Relaxed point defects in TeCa5Se4 (R-3m)

Each is one defect in a periodic cell, named by the atoms that it adds and removes. Nearby atoms may have rearranged, and its site needn't be the most stable one. Unless it was free, the lattice is the bulk crystal's, which may come from another functional.

One Se vacancy (Ca35Se27Te7), relaxed in r2SCAN+rVV10:
69
Lattice="8.4729 7.3378 0 -19.0641 -3.6689 0 8.4729 4.8919 17.3352" pbc="T T T"
Te -12.709 0 0
Te -8.472 -0.012 0.011
Te -4.226 0.007 0.01
Te 0.001 0.005 0.005
Te -6.366 3.674 0.011
Te -2.114 3.666 0.005
Te 2.114 3.667 0.006
Ca -16.959 -2.438 1.937
Ca -10.591 1.225 1.921
Ca -6.354 1.223 1.923
Ca -2.104 1.231 1.937
Ca -4.235 4.891 1.921
Ca -0.001 4.875 1.937
Ca 4.236 4.891 1.921
Se -14.829 -1.223 3.602
Se -10.59 -1.224 3.602
Se -8.473 2.449 3.603
Se -4.233 2.445 3.603
Se 2.116 6.112 3.602
Se 6.355 6.117 3.602
Ca -12.71 0 5.288
Ca -8.473 0.001 5.289
Ca -6.353 3.669 5.29
Ca -2.107 3.662 5.277
Ca 2.107 3.662 5.277
Ca 4.235 7.336 5.29
Ca 8.473 7.351 5.277
Se -10.592 1.233 6.97
Se -6.355 1.223 6.978
Se -2.115 1.225 6.968
Se -4.227 4.887 6.97
Se 0 4.887 6.969
Se 4.227 4.886 6.97
Se 10.588 8.563 6.969
Ca -8.474 2.447 8.664
Ca -4.235 2.446 8.664
Ca 0 2.446 8.664
Ca -6.353 6.113 8.662
Ca -2.117 6.117 8.662
Ca 2.117 6.113 8.664
Ca 6.352 6.114 8.662
Se -12.71 0 10.351
Se -6.355 3.669 10.352
Se -2.118 3.67 10.353
Se 2.119 3.668 10.352
Se 0 7.338 10.352
Se 4.237 7.338 10.352
Se 8.471 7.338 10.352
Ca -10.592 1.223 12.043
Ca -6.355 1.223 12.043
Ca -4.236 4.892 12.043
Ca 0.001 4.892 12.043
Ca 4.236 4.892 12.043
Ca 6.354 8.561 12.043
Ca 10.591 8.56 12.043
Se -8.473 2.444 13.732
Se -4.237 2.446 13.733
Se -2.118 6.114 13.733
Se 2.118 6.115 13.735
Se 6.353 6.116 13.733
Se 8.475 9.785 13.733
Se 12.71 9.784 13.734
Ca -6.357 3.669 15.417
Ca -2.117 3.667 15.417
Ca 2.122 3.669 15.421
Ca -0.002 7.334 15.421
Ca 4.234 7.341 15.421
Ca 8.473 7.338 15.413
Ca 14.829 11.009 15.417
